Relaxed structures from a DFT study of the reaction AsH3(g) → AsH2* + H* (dissociative adsorption) at the two atoms of one dimer (bare Ge and bare Ge) on otherwise H-covered Si(001)-2×1

They can include metastable forms and reference structures, such as a clean host or a free molecule. Learned potentials proposed many of the starting structures, and made any amorphous part.

A slab (AsGe2H49Si110), relaxed in r2SCAN+rVV10 with the first 64 atoms held:
162
Lattice="15.3748 0 0 0 15.3748 0 0 0 25" pbc="T T F"
H 1.922 0.789 6
H 5.766 0.789 6
H 9.609 0.789 6
H 13.453 0.789 6
H 1.922 3.055 6
H 5.766 3.055 6
H 9.609 3.055 6
H 13.453 3.055 6
H 1.922 4.633 6
H 5.766 4.633 6
H 9.609 4.633 6
H 13.453 4.633 6
H 1.922 6.899 6
H 5.766 6.899 6
H 9.609 6.899 6
H 13.453 6.899 6
H 1.922 8.476 6
H 5.766 8.476 6
H 9.609 8.476 6
H 13.453 8.476 6
H 1.922 10.742 6
H 5.766 10.742 6
H 9.609 10.742 6
H 13.453 10.742 6
H 1.922 12.32 6
H 5.766 12.32 6
H 9.609 12.32 6
H 13.453 12.32 6
H 1.922 14.586 6
H 5.766 14.586 6
H 9.609 14.586 6
H 13.453 14.586 6
Si 1.922 1.922 6.968
Si 5.766 1.922 6.968
Si 9.609 1.922 6.968
Si 13.453 1.922 6.968
Si 1.922 5.766 6.968
Si 5.766 5.766 6.968
Si 9.609 5.766 6.968
Si 13.453 5.766 6.968
Si 1.922 9.609 6.968
Si 5.766 9.609 6.968
Si 9.609 9.609 6.968
Si 13.453 9.609 6.968
Si 1.922 13.453 6.968
Si 5.766 13.453 6.968
Si 9.609 13.453 6.968
Si 13.453 13.453 6.968
Si 0 1.922 8.327
Si 3.844 1.922 8.327
Si 7.687 1.922 8.327
Si 11.531 1.922 8.327
Si 0 5.766 8.327
Si 3.844 5.766 8.327
Si 7.687 5.766 8.327
Si 11.531 5.766 8.327
Si 0 9.609 8.327
Si 3.844 9.609 8.327
Si 7.687 9.609 8.327
Si 11.531 9.609 8.327
Si 0 13.453 8.327
Si 3.844 13.453 8.327
Si 7.687 13.453 8.327
Si 11.531 13.453 8.327
Si 3.877 0 9.685
Si 7.656 0 9.684
Si 11.565 0 9.683
Si 15.342 0 9.683
Si 3.873 3.843 9.682
Si 7.659 3.844 9.685
Si 11.566 3.843 9.683
Si 15.338 3.844 9.685
Si 3.874 7.687 9.683
Si 7.66 7.687 9.684
Si 11.566 7.687 9.686
Si 15.336 7.687 9.685
Si 3.873 11.532 9.682
Si 7.658 11.531 9.685
Si 11.565 11.532 9.684
Si 15.338 11.531 9.685
Si 1.922 0 10.958
Si 9.611 0 10.957
Si 1.919 3.843 10.957
Si 9.614 3.845 10.961
Si 1.919 7.687 10.957
Si 9.61 7.688 10.963
Si 1.92 11.531 10.957
Si 9.613 11.529 10.961
Si 5.767 0 11.126
Si 13.455 0 11.124
Si 5.764 3.838 11.119
Si 13.451 3.849 11.13
Si 5.767 7.688 11.118
Si 13.452 7.687 11.134
Si 5.764 11.537 11.119
Si 13.451 11.525 11.13
Si 1.921 1.922 12.274
Si 9.615 1.921 12.272
Si 1.915 5.766 12.273
Si 9.649 5.766 12.282
Si 1.915 9.609 12.273
Si 9.649 9.608 12.283
Si 1.921 13.453 12.274
Si 9.615 13.454 12.273
Si 5.767 1.922 12.529
Si 13.451 1.922 12.523
Si 5.755 5.763 12.513
Si 13.428 5.766 12.538
Si 5.755 9.612 12.513
Si 13.427 9.609 12.538
Si 5.767 13.453 12.529
Si 13.451 13.453 12.523
Si 7.793 5.713 13.728
Si 7.793 9.662 13.728
Si 0.107 1.922 13.766
Si 3.735 1.921 13.766
Si 7.801 1.916 13.765
Si 11.425 1.924 13.768
Si 0.096 5.764 13.761
Si 3.731 5.762 13.765
Si 11.421 5.842 13.819
Si 11.422 9.533 13.82
Si 0.097 9.61 13.761
Si 3.731 9.613 13.765
Si 0.107 13.453 13.766
Si 3.735 13.454 13.767
Si 7.801 13.459 13.766
Si 11.425 13.45 13.768
Ge 8.625 7.688 14.814
Si 0.716 0 14.985
Si 3.124 0 14.987
Si 8.414 0 14.988
Si 10.822 0 14.984
Si 0.712 3.846 14.983
Si 3.121 3.842 14.985
Si 8.435 3.83 14.98
Si 10.844 3.864 14.969
Si 0.701 7.687 14.979
Si 3.108 7.687 14.971
Si 0.712 11.528 14.984
Si 3.121 11.533 14.985
Si 8.434 11.545 14.98
Si 10.844 11.511 14.969
Ge 11.1 7.687 15.428
H 0.183 -0.001 16.38
H 3.66 0 16.381
H 7.874 0 16.381
H 11.352 0 16.38
H 0.183 3.844 16.38
H 3.659 3.848 16.379
H 11.346 3.834 16.377
H 7.881 3.852 16.37
H 0.184 7.687 16.38
H 3.635 7.688 16.374
H 0.183 11.53 16.38
H 3.659 11.528 16.379
H 7.881 11.52 16.371
H 11.347 11.542 16.377
H 5.815 7.703 16.908
As 7.317 7.68 16.98
H 7.505 6.517 17.911
H 7.54 8.805 17.949

A slab (AsGe2H49Si110), relaxed in r2SCAN+rVV10 with the first 64 atoms held:
162
Lattice="15.3748 0 0 0 15.3748 0 0 0 25" pbc="T T F"
H 1.922 0.789 6
H 5.766 0.789 6
H 9.609 0.789 6
H 13.453 0.789 6
H 1.922 3.055 6
H 5.766 3.055 6
H 9.609 3.055 6
H 13.453 3.055 6
H 1.922 4.633 6
H 5.766 4.633 6
H 9.609 4.633 6
H 13.453 4.633 6
H 1.922 6.899 6
H 5.766 6.899 6
H 9.609 6.899 6
H 13.453 6.899 6
H 1.922 8.476 6
H 5.766 8.476 6
H 9.609 8.476 6
H 13.453 8.476 6
H 1.922 10.742 6
H 5.766 10.742 6
H 9.609 10.742 6
H 13.453 10.742 6
H 1.922 12.32 6
H 5.766 12.32 6
H 9.609 12.32 6
H 13.453 12.32 6
H 1.922 14.586 6
H 5.766 14.586 6
H 9.609 14.586 6
H 13.453 14.586 6
Si 1.922 1.922 6.968
Si 5.766 1.922 6.968
Si 9.609 1.922 6.968
Si 13.453 1.922 6.968
Si 1.922 5.766 6.968
Si 5.766 5.766 6.968
Si 9.609 5.766 6.968
Si 13.453 5.766 6.968
Si 1.922 9.609 6.968
Si 5.766 9.609 6.968
Si 9.609 9.609 6.968
Si 13.453 9.609 6.968
Si 1.922 13.453 6.968
Si 5.766 13.453 6.968
Si 9.609 13.453 6.968
Si 13.453 13.453 6.968
Si 0 1.922 8.327
Si 3.844 1.922 8.327
Si 7.687 1.922 8.327
Si 11.531 1.922 8.327
Si 0 5.766 8.327
Si 3.844 5.766 8.327
Si 7.687 5.766 8.327
Si 11.531 5.766 8.327
Si 0 9.609 8.327
Si 3.844 9.609 8.327
Si 7.687 9.609 8.327
Si 11.531 9.609 8.327
Si 0 13.453 8.327
Si 3.844 13.453 8.327
Si 7.687 13.453 8.327
Si 11.531 13.453 8.327
Si 3.876 0 9.683
Si 7.653 0 9.683
Si 11.562 0 9.684
Si 15.341 0 9.685
Si 3.881 3.844 9.685
Si 7.652 3.843 9.684
Si 11.559 3.844 9.685
Si 15.345 3.843 9.682
Si 3.883 7.687 9.685
Si 7.653 7.688 9.687
Si 11.558 7.687 9.684
Si 15.345 7.688 9.683
Si 3.882 11.531 9.685
Si 7.654 11.532 9.684
Si 11.56 11.531 9.685
Si 15.345 11.532 9.682
Si 1.922 0.001 10.958
Si 9.608 -0.001 10.957
Si 1.924 3.844 10.957
Si 9.604 3.844 10.961
Si 1.926 7.688 10.955
Si 9.608 7.687 10.964
Si 1.925 11.532 10.956
Si 9.606 11.528 10.962
Si 5.764 0 11.124
Si 13.451 0 11.126
Si 5.767 3.85 11.131
Si 13.454 3.837 11.118
Si 5.767 7.687 11.135
Si 13.451 7.688 11.117
Si 5.768 11.525 11.131
Si 13.455 11.538 11.118
Si 1.922 1.923 12.274
Si 9.603 1.92 12.273
Si 1.929 5.767 12.272
Si 9.569 5.765 12.282
Si 1.931 9.609 12.271
Si 9.572 9.608 12.284
Si 1.923 13.453 12.273
Si 9.604 13.453 12.273
Si 5.766 1.922 12.524
Si 13.451 1.922 12.528
Si 5.79 5.767 12.54
Si 13.462 5.763 12.512
Si 5.792 9.608 12.54
Si 13.464 9.613 12.512
Si 5.767 13.453 12.523
Si 13.451 13.453 12.529
Si 11.425 5.71 13.726
Si 11.429 9.663 13.732
Si 0.108 1.922 13.767
Si 3.736 1.923 13.767
Si 7.793 1.924 13.768
Si 11.417 1.914 13.766
Si 0.111 5.763 13.762
Si 3.745 5.766 13.762
Si 7.797 5.84 13.82
Si 7.798 9.533 13.82
Si 0.114 9.614 13.76
Si 3.747 9.61 13.762
Si 7.793 13.45 13.769
Si 0.109 13.455 13.765
Si 3.737 13.454 13.765
Si 11.418 13.458 13.766
Ge 10.599 7.686 14.812
Si 0.719 0 14.986
Si 3.127 0 14.985
Si 8.396 -0.001 14.984
Si 10.804 -0.001 14.989
Si 0.721 3.844 14.984
Si 3.13 3.847 14.984
Si 10.783 3.828 14.979
Si 8.374 3.863 14.97
Si 0.727 7.689 14.971
Si 3.134 7.688 14.981
Si 0.724 11.533 14.982
Si 3.132 11.529 14.983
Si 8.374 11.51 14.97
Si 10.784 11.545 14.982
Ge 8.126 7.687 15.425
H 0.183 0 16.381
H 3.66 0 16.381
H 7.866 -0.001 16.381
H 11.344 0 16.381
H 3.659 3.846 16.381
H 7.871 3.83 16.377
H 0.179 3.853 16.378
H 11.339 3.857 16.369
H 0.191 7.692 16.371
H 3.653 7.689 16.381
H 0.186 11.528 16.376
H 3.66 11.531 16.38
H 7.874 11.541 16.378
H 11.336 11.523 16.373
H 13.327 7.387 17.041
As 11.844 7.644 17.018
H 11.791 8.88 17.868
H 11.392 6.63 18.03

A slab (AsGe2H49Si110), relaxed in r2SCAN+rVV10 with the first 64 atoms held:
162
Lattice="15.3748 0 0 0 15.3748 0 0 0 25" pbc="T T F"
H 1.922 0.789 6
H 5.766 0.789 6
H 9.609 0.789 6
H 13.453 0.789 6
H 1.922 3.055 6
H 5.766 3.055 6
H 9.609 3.055 6
H 13.453 3.055 6
H 1.922 4.633 6
H 5.766 4.633 6
H 9.609 4.633 6
H 13.453 4.633 6
H 1.922 6.899 6
H 5.766 6.899 6
H 9.609 6.899 6
H 13.453 6.899 6
H 1.922 8.476 6
H 5.766 8.476 6
H 9.609 8.476 6
H 13.453 8.476 6
H 1.922 10.742 6
H 5.766 10.742 6
H 9.609 10.742 6
H 13.453 10.742 6
H 1.922 12.32 6
H 5.766 12.32 6
H 9.609 12.32 6
H 13.453 12.32 6
H 1.922 14.586 6
H 5.766 14.586 6
H 9.609 14.586 6
H 13.453 14.586 6
Si 1.922 1.922 6.968
Si 5.766 1.922 6.968
Si 9.609 1.922 6.968
Si 13.453 1.922 6.968
Si 1.922 5.766 6.968
Si 5.766 5.766 6.968
Si 9.609 5.766 6.968
Si 13.453 5.766 6.968
Si 1.922 9.609 6.968
Si 5.766 9.609 6.968
Si 9.609 9.609 6.968
Si 13.453 9.609 6.968
Si 1.922 13.453 6.968
Si 5.766 13.453 6.968
Si 9.609 13.453 6.968
Si 13.453 13.453 6.968
Si 0 1.922 8.327
Si 3.844 1.922 8.327
Si 7.687 1.922 8.327
Si 11.531 1.922 8.327
Si 0 5.766 8.327
Si 3.844 5.766 8.327
Si 7.687 5.766 8.327
Si 11.531 5.766 8.327
Si 0 9.609 8.327
Si 3.844 9.609 8.327
Si 7.687 9.609 8.327
Si 11.531 9.609 8.327
Si 0 13.453 8.327
Si 3.844 13.453 8.327
Si 7.687 13.453 8.327
Si 11.531 13.453 8.327
Si 3.877 0 9.685
Si 7.655 0 9.684
Si 11.565 0 9.683
Si 15.343 0 9.683
Si 3.873 3.843 9.683
Si 7.655 3.844 9.685
Si 11.565 3.843 9.683
Si 15.339 3.844 9.685
Si 3.874 7.687 9.683
Si 7.66 7.687 9.684
Si 11.569 7.687 9.684
Si 15.339 7.687 9.685
Si 3.873 11.532 9.683
Si 7.655 11.531 9.684
Si 11.566 11.532 9.683
Si 15.339 11.53 9.686
Si 1.922 0 10.959
Si 9.61 0 10.957
Si 1.92 3.844 10.959
Si 9.61 3.84 10.957
Si 1.92 7.687 10.959
Si 9.614 7.687 10.957
Si 1.92 11.531 10.959
Si 9.611 11.535 10.956
Si 5.767 0 11.127
Si 13.455 0 11.124
Si 5.762 3.839 11.122
Si 13.45 3.848 11.13
Si 5.767 7.687 11.119
Si 13.454 7.687 11.133
Si 5.762 11.536 11.122
Si 13.451 11.527 11.13
Si 1.921 1.922 12.275
Si 9.613 1.92 12.274
Si 1.918 5.766 12.276
Si 9.652 5.766 12.275
Si 1.918 9.609 12.276
Si 9.654 9.609 12.274
Si 1.922 13.453 12.275
Si 9.613 13.455 12.274
Si 5.767 1.922 12.531
Si 13.453 1.921 12.524
Si 5.753 5.766 12.517
Si 13.432 5.766 12.537
Si 5.753 9.608 12.517
Si 13.433 9.609 12.537
Si 5.767 13.453 12.531
Si 13.453 13.453 12.524
Si 7.793 5.71 13.73
Si 7.794 9.664 13.727
Si 0.108 1.922 13.767
Si 3.734 1.921 13.768
Si 7.801 1.917 13.769
Si 11.426 1.924 13.767
Si 0.098 5.763 13.761
Si 3.73 5.765 13.774
Si 11.423 5.831 13.816
Si 11.424 9.544 13.815
Si 0.098 9.611 13.761
Si 3.731 9.609 13.774
Si 0.108 13.453 13.767
Si 3.734 13.453 13.768
Si 7.801 13.457 13.769
Si 11.426 13.451 13.767
Ge 8.699 7.688 14.716
Si 0.716 0 14.987
Si 3.124 0 14.989
Si 8.414 0 14.99
Si 10.822 0 14.985
Si 0.712 3.846 14.986
Si 3.121 3.841 14.989
Si 8.437 3.831 14.984
Si 10.845 3.86 14.973
Si 0.695 7.687 14.979
Si 3.099 7.687 14.984
Si 0.713 11.529 14.986
Si 3.121 11.533 14.989
Si 8.437 11.542 14.983
Si 10.846 11.515 14.973
Ge 11.122 7.688 15.42
H 6.138 6.587 16.347
H 6.106 8.764 16.275
H 0.182 -0.001 16.381
H 3.661 0 16.382
H 7.876 0 16.383
H 11.355 0 16.38
H 0.18 3.844 16.381
H 3.658 3.844 16.383
H 11.353 3.834 16.378
H 7.878 3.867 16.37
H 0.17 7.687 16.377
H 3.602 7.686 16.393
H 0.18 11.529 16.381
H 3.659 11.531 16.383
H 7.877 11.503 16.369
H 11.353 11.541 16.378
H 7.991 7.718 16.753
As 6.532 7.714 17.283
